Relaxed point defects in GeSr3Te2Li2 (P-3m1)

Each is one defect in a periodic cell, named by the atoms that it adds and removes. Nearby atoms may have rearranged, and its site needn't be the most stable one. Unless it was free, the lattice is the bulk crystal's, which may come from another functional.

One Te vacancy (Ge6Li12Sr18Te11), relaxed in r2SCAN+rVV10:
47
Lattice="4.6339 8.0262 0 11.5848 -4.0131 0 23.1696 0 -12.6425" pbc="T T T"
Ge 23.179 -0.004 -12.621
Ge 30.115 4.014 -12.604
Li 32.443 -2.681 -12.155
Li 30.12 1.346 -12.153
Li 25.502 1.336 -12.117
Li 34.749 1.343 -12.129
Li 27.798 5.348 -12.129
Li 32.428 5.349 -12.143
Sr 25.466 -1.351 -10.184
Sr 30.118 -1.333 -10.179
Sr 23.177 2.666 -10.212
Sr 27.826 2.688 -10.178
Sr 32.423 2.681 -10.212
Sr 25.498 6.687 -10.203
Te 16.214 1.334 -8.261
Te 20.86 1.336 -8.265
Te 25.489 1.34 -8.262
Te 23.168 5.349 -8.28
Te 23.146 -2.665 -8.223
Te 18.56 5.343 -8.242
Sr 13.896 0 -6.304
Sr 18.536 -0.003 -6.318
Sr 23.17 0.042 -6.285
Sr 16.227 4.012 -6.312
Sr 20.9 3.99 -6.294
Sr 25.443 3.997 -6.291
Te 16.225 -1.353 -4.357
Te 13.903 2.689 -4.35
Te 18.561 2.674 -4.36
Te 16.196 6.687 -4.354
Te 20.849 -1.336 -4.347
Sr 6.947 1.216 -2.494
Sr 9.373 5.411 -2.488
Sr 13.783 5.417 -2.5
Sr 13.892 -2.676 -2.431
Sr 11.591 1.335 -2.431
Sr 16.236 1.334 -2.438
Li 9.238 2.691 -0.559
Li 11.569 -1.356 -0.539
Li 6.95 -1.336 -0.475
Li 4.65 2.67 -0.522
Li 13.914 2.696 -0.541
Li 6.967 6.674 -0.516
Ge 4.642 -0.003 -0.008
Ge 9.262 0.001 -0.022
Ge 13.899 0 -0.012
Ge 11.581 4.018 -0.026
